Relaxed structures from a DFT study of gaseous NbBr3; name: niobium tribromide

They can include metastable forms and fragments. An ion may have rearranged or come apart. Learned potentials proposed many of the starting structures.

The neutral form of NbBr3 (3 Br and 1 Nb atoms, triplet), relaxed in ωB97X-D3(BJ):
4
pbc="F F F"
Nb 0.018 -0.079 0.004
Br 0.557 -2.419 0.131
Br -2.125 0.792 -0.718
Br 1.551 1.706 0.583

The cation of NbBr3 (3 Br and 1 Nb atoms, charge +1, doublet), relaxed in ωB97X-D3(BJ):
4
pbc="F F F"
Nb 0.078 0.003 -0.224
Br 0.488 -2.248 0.215
Br -2.12 0.66 -0.632
Br 1.553 1.586 0.641

The anion of NbBr3 (3 Br and 1 Nb atoms, charge -1, quartet), relaxed in ωB97X-D3(BJ):
4
pbc="F F F"
Nb 0.023 0.003 -0.067
Br 0.538 -2.463 0.162
Br -2.294 0.744 -0.763
Br 1.733 1.716 0.668
